Relaxed point defects in MgCdSi2As4 (I-4)

Each is one defect in a periodic cell, named by the atoms that it adds and removes. Nearby atoms may have rearranged, and its site needn't be the most stable one. Unless it was free, the lattice is the bulk crystal's, which may come from another functional.

B in place of one Si atom (As24BCd6Mg6Si11, charge -1), loosely relaxed in r2SCAN:
48
Lattice="-8.8696 2.9565 -5.4115 -2.9565 8.8696 5.4115 2.9565 8.8696 -5.4115" pbc="T T T"
Cd -5.876 8.85 -8.165
As -7.413 7.162 -6.752
As -4.437 10.619 -6.729
As -7.419 13.094 -6.738
Si -5.84 5.91 -5.497
Mg -2.939 8.839 -5.504
Mg -8.859 8.868 -5.41
Si -0.01 11.817 -5.414
Si -5.91 11.898 -5.352
Mg -8.866 20.678 -5.414
Mg -2.996 14.749 -5.339
Mg -8.83 14.808 -5.339
Si -5.911 17.661 -5.346
As -7.116 4.417 -4.142
As -4.648 7.429 -4.112
As 1.213 7.396 -4.116
As -7.169 10.336 -4.073
As -1.289 10.323 -4.097
As -4.79 13.469 -3.948
As -7.05 16.111 -3.937
Si -5.913 2.956 -2.719
Cd -8.831 5.897 -2.725
Cd -2.965 5.916 -2.726
Si -5.909 8.864 -2.715
Si -0.009 8.873 -2.723
Cd -3.018 11.885 -2.745
B -5.923 14.781 -2.721
Si 0.006 14.768 -2.695
Cd -3.016 17.682 -2.668
Cd -8.817 11.863 -2.622
As -7.225 13.654 -1.463
As -4.599 15.909 -1.47
As -1.472 1.686 -1.333
As -4.467 4.219 -1.314
As -7.346 7.598 -1.316
As -1.455 7.613 -1.33
As -10.339 10.076 -1.29
As -4.451 10.117 -1.324
As -1.451 13.516 -1.306
Mg -5.95 11.862 -0.065
Si -3.034 14.788 -0.072
Si -2.957 8.861 0.005
As -1.698 4.443 1.331
As -4.206 7.362 1.349
As -7.603 10.37 1.32
As -4.225 13.262 1.31
As -1.693 10.343 1.352
Si -2.966 11.813 2.692

B in place of one Si atom (As24BCd6Mg6Si11, charge +1), relaxed in r2SCAN:
48
Lattice="-8.8696 2.9565 -5.4115 -2.9565 8.8696 5.4115 2.9565 8.8696 -5.4115" pbc="T T T"
Cd -6.204 9.125 -7.892
As -7.491 13.136 -6.835
As -7.393 7.124 -6.736
As -4.445 10.682 -6.684
Mg -2.978 8.85 -5.514
Si -5.829 5.911 -5.436
Si -6.051 11.937 -5.413
Si -5.796 17.621 -5.386
As 1.177 7.462 -4.18
As -1.289 10.318 -4.19
As -6.723 15.689 -4.151
As -7.128 4.417 -4.137
As -4.624 7.444 -4.111
As -7.202 10.362 -4.08
As -5.065 13.792 -4.136
Cd -8.817 5.919 -2.752
Si -5.875 8.909 -2.768
Si -0.062 8.885 -2.77
Si -5.929 2.969 -2.726
Cd -2.973 5.931 -2.703
Cd -2.762 11.723 -2.563
Cd -8.83 11.84 -2.572
Cd -2.982 17.661 -2.625
B -5.913 14.736 -2.424
As -7.263 7.604 -1.384
As -4.571 15.917 -1.383
As -1.454 1.694 -1.326
As -4.47 4.213 -1.321
As -1.462 7.634 -1.34
As -4.473 10.167 -1.32
As -7.243 13.588 -1.335
As -1.44 13.57 -1.3
As -10.317 10.016 -1.237
Si -2.943 2.969 -0.027
Mg -0.008 5.914 -0.012
Si -2.947 8.884 0.004
Mg -11.787 11.815 -0.029
Si -3.051 14.765 -0.017
Mg -5.862 5.933 0.05
Mg -5.96 11.818 0.059
Mg -0.039 11.799 0.059
As -1.691 4.448 1.324
As -4.178 7.389 1.367
As -7.619 10.309 1.402
As -1.689 10.325 1.393
As -4.225 13.261 1.358
Si -2.911 5.91 2.705
Si -2.962 11.806 2.699

B in place of one Si atom (As24BCd6Mg6Si11, atomic moments summing to 0.5 μB), loosely relaxed in r2SCAN:
48
Lattice="-8.8696 2.9565 -5.4115 -2.9565 8.8696 5.4115 2.9565 8.8696 -5.4115" pbc="T T T"
Cd -5.897 8.858 -8.137
As -7.403 7.149 -6.749
As -4.42 10.623 -6.714
As -7.421 13.114 -6.745
Si -5.842 5.912 -5.465
Mg -2.934 8.846 -5.473
Mg -8.856 8.889 -5.431
Si -5.935 11.895 -5.35
Mg -8.867 20.68 -5.404
Mg -8.858 14.797 -5.342
Mg -2.969 14.762 -5.335
Si -5.898 17.66 -5.332
As -7.122 4.414 -4.131
As -4.648 7.434 -4.096
As 1.218 7.399 -4.104
As -7.186 10.342 -4.063
As -1.272 10.335 -4.094
As -4.818 13.513 -3.95
As -7.022 16.063 -3.938
Si -5.91 2.963 -2.713
Cd -8.833 5.906 -2.738
Cd -2.968 5.918 -2.718
Si -5.917 8.868 -2.712
Si -0.008 8.877 -2.715
Cd -2.988 11.873 -2.732
Cd -8.821 11.859 -2.601
B -5.922 14.772 -2.623
Cd -3.006 17.68 -2.647
As -7.239 13.645 -1.425
As -4.587 15.914 -1.433
As -1.468 1.688 -1.319
As -4.464 4.219 -1.307
As -7.349 7.592 -1.313
As -1.462 7.626 -1.337
As -10.339 10.072 -1.268
As -4.468 10.14 -1.331
As -1.461 13.545 -1.32
Si -2.954 2.958 0
Si -2.949 8.881 0.001
Mg -5.963 11.849 -0.03
Si -3.038 14.787 -0.037
As -1.685 4.464 1.321
As -4.202 7.385 1.347
As -4.229 13.255 1.324
As -1.691 10.342 1.37
As -7.604 10.354 1.354
Si -2.934 5.917 2.712
Si -2.971 11.808 2.704

One Mg vacancy (As32Cd8Mg7Si16, net moment 1.8 μB), relaxed in r2SCAN:
63
Lattice="-11.8262 0 0 0 -11.8262 0 17.7393 17.7393 10.823" pbc="T T T"
Si -8.893 -8.903 0.009
Si -2.935 -8.886 0.005
Mg -5.913 -5.913 0.001
Mg 0 -5.913 0.003
Si -8.891 -2.941 0.005
Si -2.933 -2.923 0.009
As -1.603 -1.329 1.149
As 1.603 1.329 1.149
As -7.628 -7.391 1.335
As -1.701 -7.375 1.342
As 1.701 -4.452 1.342
As -4.199 -4.435 1.335
As -7.618 -1.458 1.337
As -4.208 1.458 1.337
Cd -0.029 -2.879 2.629
Cd 0.029 2.879 2.629
Si -2.95 -5.905 2.704
Si 2.95 -5.921 2.704
Cd -5.915 -2.952 2.718
Si -2.913 -0.02 2.652
Si 2.913 0.02 2.652
Cd -5.911 2.952 2.718
As 4.41 -4.671 4.081
As -1.483 -4.631 4.057
As -4.393 -1.245 4.068
As 1.494 -1.247 4.064
As -1.494 1.247 4.064
As 4.393 1.245 4.068
As 1.483 4.631 4.057
As -4.41 4.671 4.081
Mg 2.954 -2.952 5.4
Si 0 0 5.403
Si 5.913 0 5.409
Mg -2.954 2.952 5.4
Mg 2.96 2.96 5.419
Si 0 5.913 5.405
Si 5.913 5.913 5.42
Mg 8.866 8.866 5.419
As 1.243 1.503 6.742
As 10.583 10.323 6.742
As 7.161 1.515 6.752
As 4.668 4.414 6.756
As 10.548 4.428 6.758
As 1.278 7.398 6.758
As 7.159 7.412 6.756
As 4.665 10.311 6.752
Si 11.817 2.962 8.119
Si 11.835 8.864 8.119
Cd 2.966 11.837 8.108
Cd 8.86 11.816 8.108
Si 5.931 2.993 8.168
Cd 3.013 5.922 8.175
Cd 8.813 5.904 8.175
Si 5.895 8.834 8.168
As 13.283 4.206 9.487
As 10.369 7.62 9.487
As 7.372 10.116 9.494
As 13.307 10.116 9.484
As 4.455 13.536 9.494
As 10.346 13.536 9.484
As 7.284 4.298 9.638
As 4.542 7.528 9.638
Mg 11.826 5.913 10.82

Mn in place of one Si atom (As24Cd6Mg6MnSi11, charge +3, atomic moments summing to 2.4 μB), relaxed in r2SCAN:
48
Lattice="-8.8696 2.9565 -5.4115 -2.9565 8.8696 5.4115 2.9565 8.8696 -5.4115" pbc="T T T"
Cd -5.966 8.844 -8.144
As -4.424 10.606 -6.774
As -7.44 13.057 -6.794
As -7.423 7.19 -6.702
Si -5.926 5.907 -5.401
Mg -3.006 8.833 -5.413
Mn -5.953 11.802 -5.422
Si -5.894 17.736 -5.395
Mg -2.916 14.759 -5.338
As -1.291 10.326 -4.155
As -7.179 4.391 -4.094
As -4.687 7.397 -4.059
As 1.235 7.442 -4.099
As -4.742 13.328 -4.078
As -7.165 16.246 -4.071
As -7.105 10.282 -4.039
Si -5.892 2.974 -2.707
Cd -8.862 5.92 -2.714
Cd -2.937 5.917 -2.71
Si -0.047 8.882 -2.741
Cd -8.896 11.845 -2.714
Cd -2.965 11.785 -2.73
Si -5.928 14.786 -2.657
Si -5.902 8.815 -2.633
As -1.453 1.72 -1.361
As -1.495 13.532 -1.386
As -4.452 4.239 -1.321
As -7.362 7.563 -1.267
As -1.448 7.62 -1.325
As -10.344 10.107 -1.34
As -4.451 10.126 -1.32
As -7.387 13.522 -1.316
As -4.456 16.064 -1.329
Si -2.968 2.953 -0.025
Mg -0.037 5.921 0.032
Si -2.928 8.89 -0.013
Mg -5.881 11.829 -0.002
Mg 0.002 11.851 -0.047
Si -2.948 14.78 -0.006
As -1.726 4.435 1.34
As -4.157 7.394 1.343
As -7.606 10.394 1.329
As -1.686 10.406 1.308
As -4.198 13.295 1.32
Si -2.946 5.902 2.705
Cd -5.896 8.86 2.697
Si -2.93 11.847 2.705
Mg -2.958 8.844 5.374

Mn in place of one Si atom (As24Cd6Mg6MnSi11, charge +1, atomic moments summing to 2.4 μB), relaxed in r2SCAN:
48
Lattice="-8.8696 2.9565 -5.4115 -2.9565 8.8696 5.4115 2.9565 8.8696 -5.4115" pbc="T T T"
Cd -5.943 8.859 -8.132
Cd -5.938 14.785 -8.084
As -4.395 10.531 -6.788
As -7.414 7.176 -6.736
As -7.43 13.063 -6.727
Si -5.914 11.775 -5.464
Mg -8.867 2.968 -5.41
Si -5.947 5.925 -5.382
Mg -2.962 8.832 -5.448
Si -0.017 11.826 -5.415
Mg -8.867 14.771 -5.389
Mg -2.973 14.788 -5.367
As -7.185 4.418 -4.059
As -4.664 7.409 -4.084
As 1.249 7.423 -4.094
As -7.142 10.303 -4.087
As -1.25 10.286 -4.111
As -4.691 13.252 -4.1
As -7.128 16.288 -4.123
Si -5.91 2.974 -2.706
Cd -2.973 5.908 -2.703
Si -5.893 8.861 -2.697
Si -0.015 8.85 -2.695
Cd -8.849 11.815 -2.742
Cd -2.916 11.795 -2.716
Mn -5.919 14.776 -2.743
As -1.458 1.711 -1.313
As -4.466 4.231 -1.307
As -7.361 7.61 -1.329
As -1.469 7.601 -1.321
As -4.445 10.132 -1.323
As -10.369 10.155 -1.344
As -1.456 13.52 -1.335
As -7.395 13.577 -1.322
As -4.418 15.985 -1.349
Mg -0.019 5.907 0.013
Si -8.848 8.912 -0.046
Si -2.959 8.863 0.004
Mg -5.896 11.848 -0.029
Si -2.933 14.756 0.026
As -1.717 4.443 1.337
As -7.614 10.4 1.317
As -1.714 10.374 1.342
As -4.211 13.28 1.339
As -4.21 7.369 1.352
Si -2.949 5.908 2.709
Cd -5.909 8.914 2.691
Si -2.962 11.824 2.716

Mn in place of one Si atom (As24Cd6Mg6MnSi11, charge -1, atomic moments summing to 3.7 μB), relaxed in r2SCAN:
48
Lattice="-8.8696 2.9565 -5.4115 -2.9565 8.8696 5.4115 2.9565 8.8696 -5.4115" pbc="T T T"
Mg -5.916 11.817 -10.779
Cd -5.826 8.74 -8.121
Si -2.956 11.79 -8.109
Cd -5.966 14.808 -8.033
As -7.412 7.142 -6.707
As -4.37 10.488 -6.741
As -7.422 13.027 -6.714
Si -5.875 11.762 -5.455
Mg -2.894 8.807 -5.385
Si -5.971 5.837 -5.345
As -4.677 13.319 -4.216
As -7.144 16.209 -4.248
As -4.684 7.39 -4.089
As -7.17 10.329 -4.093
As -1.235 10.329 -4.057
As -7.234 4.399 -3.972
As 1.319 7.376 -3.991
Cd -2.992 11.885 -2.753
Cd -2.956 5.898 -2.741
Si 0.009 8.847 -2.698
Si -5.911 8.876 -2.735
Cd -8.853 11.859 -2.69
Mn -5.907 14.785 -2.71
Cd -2.961 17.757 -2.653
As -10.392 10.166 -1.366
As -1.432 1.704 -1.307
As -4.43 4.184 -1.338
As -1.482 7.617 -1.337
As -7.363 7.656 -1.339
As -4.467 10.154 -1.349
As -7.46 13.555 -1.285
As -1.479 13.559 -1.348
As -4.37 16.043 -1.288
Si -8.89 8.91 -0.05
Mg -0.031 11.819 -0.058
Si -2.942 2.952 0.008
Mg -5.908 5.905 -0.047
Mg -0.006 5.923 -0.01
Si -2.973 8.896 -0.018
Mg -5.966 11.867 -0.03
Si -2.918 14.836 0.04
As -1.706 4.472 1.34
As -4.237 7.398 1.304
As -7.611 10.362 1.324
As -1.709 10.379 1.324
As -4.191 13.28 1.302
Si -2.98 5.94 2.683
Si -2.958 11.833 2.707

Mn in place of one Si atom (As24Cd6Mg6MnSi11, charge -3, atomic moments summing to 4.1 μB), relaxed in r2SCAN:
48
Lattice="-8.8696 2.9565 -5.4115 -2.9565 8.8696 5.4115 2.9565 8.8696 -5.4115" pbc="T T T"
Mg -5.922 11.805 -10.769
Cd -5.857 8.89 -8.197
Cd -5.97 14.732 -8.138
As -4.368 10.595 -6.884
As -7.408 7.198 -6.779
As -7.507 13.095 -6.782
Mg -3.056 8.961 -5.465
Si -5.93 5.931 -5.438
Mg -8.863 8.884 -5.386
Mn -5.908 11.815 -5.394
Mg -8.844 14.77 -5.423
Mg -2.94 14.689 -5.312
As -7.142 4.416 -4.104
As -4.677 7.425 -4.099
As -1.354 10.391 -4.123
As -7.12 16.214 -4.085
As 1.205 7.442 -4.021
As -7.192 10.222 -4.003
As -4.644 13.373 -3.961
Si -5.868 2.877 -2.811
Cd -2.97 5.942 -2.727
Si -5.988 8.787 -2.68
Si -0.074 8.979 -2.738
Cd -8.852 11.769 -2.699
Cd -2.967 11.887 -2.665
Si -5.836 14.836 -2.672
Si -0.013 14.765 -2.698
Cd -2.961 17.742 -2.685
As -4.468 4.205 -1.386
As -4.452 10.061 -1.359
As -7.368 13.576 -1.352
As -1.442 1.707 -1.297
As -7.353 7.478 -1.277
As -1.459 7.631 -1.333
As -10.384 10.098 -1.283
As -1.44 13.552 -1.257
As -4.467 16.102 -1.223
Mg -5.876 11.838 -0.113
Si -2.997 2.979 -0.025
Si -8.828 8.814 -0.024
Si -2.968 8.859 0.006
Si -2.947 14.815 0.035
As -7.519 10.34 1.236
As -1.725 4.464 1.314
As -1.693 10.356 1.339
As -4.221 13.277 1.321
As -4.217 7.367 1.358
Si -2.954 11.822 2.692

Mn in place of one Si atom (As24Cd6Mg6MnSi11, charge -2, atomic moments summing to 4.3 μB), relaxed in r2SCAN:
48
Lattice="-8.8696 2.9565 -5.4115 -2.9565 8.8696 5.4115 2.9565 8.8696 -5.4115" pbc="T T T"
Mg -5.918 11.816 -10.782
Cd -5.873 8.903 -8.147
Cd -5.97 14.737 -8.107
As -4.342 10.584 -6.865
As -7.412 7.186 -6.761
As -7.534 13.112 -6.781
Mg -3.05 8.921 -5.461
Si -5.921 5.917 -5.429
Mg -8.87 8.877 -5.382
Mn -5.921 11.817 -5.424
Si -0.036 11.839 -5.425
Si -5.885 17.696 -5.414
Mg -2.947 14.707 -5.313
As -7.142 4.407 -4.095
As -4.677 7.409 -4.087
As -1.348 10.361 -4.138
As -7.142 16.224 -4.082
As 1.205 7.455 -4.043
As -7.185 10.213 -4.025
As -4.647 13.367 -3.982
Si -5.859 2.893 -2.788
Cd -2.955 5.928 -2.722
Si -5.986 8.791 -2.681
Si -0.078 8.965 -2.729
Cd -8.83 11.767 -2.712
Cd -2.963 11.879 -2.667
Si -5.844 14.826 -2.684
Si 0.007 14.779 -2.684
Cd -2.968 17.75 -2.698
As -4.456 4.21 -1.374
As -4.443 10.05 -1.355
As -7.371 13.574 -1.362
As -1.455 1.711 -1.309
As -7.366 7.504 -1.271
As -1.457 7.62 -1.334
As -10.362 10.107 -1.286
As -1.446 13.562 -1.27
As -4.466 16.098 -1.251
Mg -5.868 11.842 -0.133
Si -2.956 8.853 0.009
Mg 0.003 11.826 -0.004
Si -2.959 14.826 0.021
As -7.526 10.37 1.22
As -1.725 4.463 1.315
As -4.215 13.276 1.303
As -4.205 7.363 1.36
As -1.695 10.352 1.352
Si -2.96 11.824 2.697

Mn in place of one Si atom (As24Cd6Mg6MnSi11, atomic moments summing to 3.1 μB), loosely relaxed in r2SCAN:
48
Lattice="-8.8696 2.9565 -5.4115 -2.9565 8.8696 5.4115 2.9565 8.8696 -5.4115" pbc="T T T"
Cd -5.935 8.86 -8.146
As -4.457 10.592 -6.783
As -7.415 13.042 -6.78
As -7.416 7.161 -6.742
Si -5.917 5.904 -5.423
Mg -3.031 8.9 -5.398
Si -0.014 11.81 -5.419
Mg -8.848 14.793 -5.449
Mn -5.93 11.828 -5.329
Mg -2.897 14.777 -5.34
As -7.171 4.405 -4.097
As -4.668 7.386 -4.073
As 1.243 7.422 -4.097
As -7.18 10.187 -4.104
As -1.294 10.339 -4.096
As -4.668 13.419 -4.067
As -7.162 16.247 -4.09
Si -5.917 2.954 -2.719
Cd -8.869 5.909 -2.712
Cd -2.952 5.899 -2.712
Si -5.942 8.804 -2.681
Si -0.032 8.868 -2.724
Cd -8.815 11.823 -2.746
Cd -2.986 11.848 -2.715
Si -5.88 14.849 -2.68
Cd -2.957 17.746 -2.691
As -10.336 10.117 -1.351
As -1.445 1.708 -1.329
As -4.456 4.204 -1.326
As -7.372 7.563 -1.271
As -1.466 7.608 -1.33
As -4.469 10.102 -1.34
As -7.352 13.552 -1.347
As -1.473 13.558 -1.339
As -4.468 16.099 -1.27
Mg -0.052 5.863 0.008
Si -8.858 8.87 0.006
Si -2.944 8.884 -0.01
Mg -5.912 11.832 -0.022
Si -2.973 14.801 0.007
As -1.733 4.43 1.346
As -4.185 7.404 1.341
As -7.6 10.371 1.326
As -1.674 10.377 1.311
As -4.207 13.273 1.317
Si -2.955 5.922 2.697
Si -2.946 11.822 2.687
Mg -2.948 8.858 5.394

Mn in place of one Si atom (As24Cd6Mg6MnSi11, charge +2, atomic moments summing to 1.9 μB), loosely relaxed in r2SCAN:
48
Lattice="-8.8696 2.9565 -5.4115 -2.9565 8.8696 5.4115 2.9565 8.8696 -5.4115" pbc="T T T"
Cd -5.955 8.875 -8.137
Cd -5.936 14.769 -8.099
As -4.396 10.532 -6.803
As -7.414 7.182 -6.745
As -7.426 13.067 -6.725
Mg -2.958 8.841 -5.469
Si -5.912 11.762 -5.473
Mg -8.866 2.966 -5.406
Si -5.948 5.927 -5.397
Si -0.028 11.837 -5.41
Mg -8.866 14.764 -5.369
Mg -2.977 14.784 -5.353
As -7.173 4.417 -4.067
As -4.654 7.411 -4.105
As 1.235 7.435 -4.096
As -7.141 10.299 -4.087
As -1.255 10.281 -4.11
As -4.695 13.224 -4.082
As -7.123 16.306 -4.113
Mn -5.919 14.776 -2.766
Si -5.909 2.981 -2.701
Cd -2.982 5.909 -2.704
Si -5.882 8.85 -2.702
Si -0.025 8.853 -2.678
Cd -8.86 11.804 -2.749
Cd -2.9 11.789 -2.694
Si 0.008 14.771 -2.677
As -4.421 15.978 -1.376
As -1.454 1.727 -1.298
As -4.476 4.242 -1.302
As -7.365 7.605 -1.344
As -1.475 7.591 -1.31
As -4.443 10.118 -1.319
As -10.363 10.152 -1.337
As -1.449 13.513 -1.317
As -7.4 13.582 -1.347
Si -8.837 8.914 -0.05
Mg -0.019 5.895 0.018
Si -2.957 8.854 0.017
Mg -5.891 11.854 -0.042
Si -2.936 14.765 0.017
As -1.728 4.447 1.348
As -7.608 10.403 1.322
As -1.725 10.378 1.348
As -4.21 13.292 1.329
As -4.206 7.358 1.364
Cd -5.887 8.93 2.691
Si -2.968 11.834 2.72

One interstitial H atom (As24Cd6HMg6Si12, charge +1), loosely relaxed in r2SCAN:
49
Lattice="-8.8696 2.9565 -5.4115 -2.9565 8.8696 5.4115 2.9565 8.8696 -5.4115" pbc="T T T"
Cd -5.915 8.872 -8.141
As -7.401 7.166 -6.771
As -4.414 10.584 -6.769
As -7.442 13.092 -6.815
Mg -2.991 8.849 -5.465
Si -6.008 11.774 -5.522
Si -5.925 5.91 -5.437
Mg -8.841 14.806 -5.423
As -1.184 10.243 -4.217
As -4.831 13.447 -4.234
As -7.168 4.413 -4.106
As -4.657 7.398 -4.114
As 1.281 7.386 -4.137
As -7.184 10.312 -4.103
As -7.16 16.282 -4.124
H -4.359 12.402 -3.212
Si 0.022 8.825 -2.777
Si -5.897 8.855 -2.754
Cd -8.875 11.849 -2.752
Si -5.912 2.968 -2.738
Cd -8.843 5.936 -2.736
Cd -2.953 5.907 -2.739
Si -5.983 14.856 -2.686
Cd -2.545 11.548 -2.465
As -1.421 1.708 -1.37
As -4.439 4.201 -1.351
As -1.449 7.612 -1.378
As -10.338 10.133 -1.362
As -4.437 16.049 -1.368
As -7.338 7.615 -1.332
As -4.456 10.122 -1.342
As -7.381 13.529 -1.346
As -1.41 13.578 -1.346
Si -2.914 2.962 -0.058
Mg -5.819 5.933 -0.021
Mg -0.004 5.905 -0.049
Si -8.839 8.894 -0.036
Si -2.933 8.864 -0.037
Mg -5.911 11.841 -0.014
Si -2.968 14.776 -0.033
As -1.688 4.452 1.3
As -4.174 7.394 1.323
As -7.609 10.386 1.311
As -1.689 10.387 1.273
As -4.201 13.28 1.297
Si -2.913 5.928 2.66
Cd -5.898 8.9 2.673
Si -2.936 11.83 2.66
Mg -2.939 8.868 5.373

One interstitial H atom (As24Cd6HMg6Si12, charge -1), loosely relaxed in r2SCAN:
49
Lattice="-8.8696 2.9565 -5.4115 -2.9565 8.8696 5.4115 2.9565 8.8696 -5.4115" pbc="T T T"
Mg -5.859 11.849 -10.744
Cd -6.012 8.804 -7.987
As -7.538 6.977 -6.867
As -4.434 10.592 -6.738
As -7.422 13.111 -6.707
Si -5.962 5.952 -5.481
Mg -8.786 8.77 -5.491
Mg -2.966 8.913 -5.386
Si -5.917 11.846 -5.398
Mg -8.87 14.838 -5.371
Si -5.906 17.766 -5.377
Si -0.012 11.847 -5.348
As -7.143 4.461 -4.051
As -4.692 7.435 -4.113
As -7.188 10.33 -4.095
As -4.668 13.357 -4.065
As 1.294 7.46 -4.037
As -1.278 10.362 -4.023
As -7.171 16.286 -4.031
Si -5.918 2.986 -2.69
Cd -8.879 5.943 -2.693
Cd -3.014 5.954 -2.723
Si -5.919 8.88 -2.727
Si -0.003 8.889 -2.686
Cd -8.852 11.86 -2.697
Cd -2.972 11.884 -2.661
Si -5.936 14.79 -2.68
Cd -2.972 17.804 -2.624
As -4.424 10.094 -1.357
As -4.452 4.222 -1.29
As -7.365 7.643 -1.304
As -1.424 7.56 -1.342
As -10.352 10.156 -1.299
As -7.35 13.515 -1.286
As -1.453 13.59 -1.299
As -4.477 16.072 -1.318
As -1.487 1.676 -1.162
Mg -5.897 5.951 0.037
Si -2.911 8.829 -0.04
Mg -5.816 11.795 0.048
Si -2.934 14.886 0.01
As -1.683 10.336 1.271
As -4.25 13.436 1.25
As -1.704 4.505 1.352
As -4.206 7.425 1.369
As -7.614 10.41 1.354
H -4.438 10.773 1.508
Si -3.39 11.526 2.35
Si -2.951 5.961 2.723

One interstitial H atom (As24Cd6HMg6Si12, atomic moments summing to 0.5 μB), loosely relaxed in r2SCAN:
49
Lattice="-8.8696 2.9565 -5.4115 -2.9565 8.8696 5.4115 2.9565 8.8696 -5.4115" pbc="T T T"
Mg -5.863 11.823 -10.756
Si -2.976 11.849 -8.091
Cd -5.93 14.809 -8.095
Cd -5.983 8.828 -8.002
As -7.5 6.978 -6.886
As -4.44 10.591 -6.724
As -7.426 13.11 -6.701
Si -5.955 5.942 -5.452
Mg -8.78 8.769 -5.496
Mg -2.97 8.909 -5.387
Si -5.923 11.848 -5.392
Mg -8.871 14.84 -5.373
Mg -2.954 14.809 -5.377
Si -5.905 17.761 -5.375
Si -0.023 11.856 -5.344
As -4.697 7.444 -4.104
As -7.19 10.326 -4.099
As -4.668 13.349 -4.061
As -7.161 4.452 -4.05
As 1.275 7.454 -4.032
As -1.283 10.354 -4.03
As -7.174 16.28 -4.03
Cd -3.053 5.971 -2.686
Si -5.927 8.884 -2.72
Si -0.012 8.896 -2.682
Cd -8.86 11.838 -2.698
Cd -2.978 11.876 -2.662
Si -5.926 14.791 -2.684
As -4.465 4.217 -1.29
As -7.365 7.642 -1.304
As -1.421 7.559 -1.337
As -10.354 10.146 -1.299
As -4.426 10.089 -1.344
As -7.344 13.509 -1.284
As -1.45 13.581 -1.312
As -4.475 16.085 -1.328
As -1.476 1.705 -1.192
Si -2.914 8.817 -0.039
Si -2.929 14.893 -0.025
Mg -5.808 11.785 0.078
As -1.694 4.499 1.341
As -1.681 10.323 1.261
As -4.227 13.489 1.311
As -4.206 7.406 1.356
As -7.626 10.416 1.358
H -4.428 10.821 1.484
Si -3.355 11.555 2.35
Si -2.945 5.953 2.716
Cd -5.915 8.918 2.749

One interstitial Li atom (As24Cd6LiMg6Si12, charge -1), relaxed in r2SCAN:
49
Lattice="-8.8696 2.9565 -5.4115 -2.9565 8.8696 5.4115 2.9565 8.8696 -5.4115" pbc="T T T"
Cd -5.904 8.886 -8.232
Si -2.935 11.765 -8.117
As -7.261 7.11 -6.772
As -4.476 10.594 -6.766
As -7.392 13.178 -6.806
Mg -8.679 8.952 -5.664
Si -5.85 5.893 -5.373
Mg -2.99 8.978 -5.383
Si -5.913 11.926 -5.445
Mg -8.861 20.504 -5.405
As -7.119 4.329 -4.123
As 1.116 7.359 -4.078
As -7.151 10.402 -4.121
As -1.222 10.401 -4.087
As -4.652 13.387 -4.076
As -7.166 16.226 -4.145
As -4.642 7.468 -4.035
As -1.473 4.439 -3.621
Cd -8.807 5.947 -2.852
Si 0.008 8.927 -2.736
Si -5.909 8.96 -2.706
Cd -2.869 11.963 -2.728
Si -5.928 14.818 -2.691
Cd -2.837 17.487 -2.665
Cd -8.795 11.863 -2.646
Cd -3.172 6.068 -2.36
As -7.315 7.63 -1.354
As -10.278 10.077 -1.407
As -1.416 1.552 -1.309
As -1.421 7.729 -1.299
As -4.419 10.207 -1.272
As -7.286 13.525 -1.259
As -1.54 13.786 -1.294
As -4.528 4.122 -1.221
As -4.568 16.078 -1.231
Mg -0.026 11.974 -0.185
Si -2.853 2.92 -0.06
Mg -5.874 5.962 0.048
Si -8.822 8.866 -0.015
Li -3.003 12.101 0.046
Si -2.921 8.896 0.066
Mg -5.955 11.825 0.199
Si -3.253 14.679 0.167
As -1.437 4.465 0.957
As -4.017 7.248 1.326
As -7.561 10.237 1.439
As -1.64 10.432 1.362
Si -2.692 5.655 2.59
Si -2.959 11.794 2.836
